Crystal record: KNa5O2S (Cm)

This crystal was built from K6O2Se (P-31m; itself a constructed crystal) by replacing Se by S, then replacing 83.3% of the K by Na in an ordered pattern.

PBEsol: plane-wave DFT (our DFT code), gave the structure
HSE06: hybrid DFT (Quantum ESPRESSO), at the PBEsol geometry
r2SCAN: meta-GGA DFT (our DFT code), relaxed for itself

Computing times, on virtual CPUs of a shared AMD EPYC server
Method | k-points | One run
PBEsol (our DFT code) | 4×4×4 | 35 s on 1 CPU
r2SCAN (our DFT code) | 4×4×4 | 33 s on 1 CPU
HSE06 (Quantum ESPRESSO) | 2×2×2 | not given
One run is the wall time to compute the 9-atom cell from scratch, at fixed geometry with those k-points, plus any analysis of its bands, orbitals and charges, which differs between methods.

The formation energy's elemental references include the S8 molecule.

The crystal is monoclinic (Cm). Its primitive cell in extended XYZ format, in Å:
9
Lattice="6.1369 0 -0.2892 -3.0684 5.3819 0.1446 -0.2767 0 5.85" pbc="T T T"
O -0.249 3.542 5.773
O 2.82 1.84 5.629
K 2.396 0 1.421
Na 3.601 0 4.57
Na -1.052 1.963 1.125
Na 3.897 3.416 4.411
Na 2.017 3.419 0.98
Na 0.829 1.966 4.556
S 5.699 0 2.698

Band gap (eV): PBEsol gives 1.07, HSE06 gives 2.27, r2SCAN gives 1.51
Formation energy (eV/atom): PBEsol gives −1.107, r2SCAN gives −1.246
Volume per atom (Å³): PBEsol gives 21.42, r2SCAN gives 21.47
Mean static permittivity: r2SCAN gives 6.9
Bulk modulus (GPa): PBEsol gives 26, r2SCAN gives 27
Harmonic-mean electron mass (m_e): PBEsol gives 0.306, r2SCAN gives 0.351

In PBEsol the gap is indirect; the valence edge is mainly O p; the conduction edge is mainly Na s and K s.

At 0 K, PBEsol finds no imaginary vibration at the zone centre. Its PBEsol energy of mixing from K6O2S and Na6O2S in the P-31m structure is −3 meV/atom.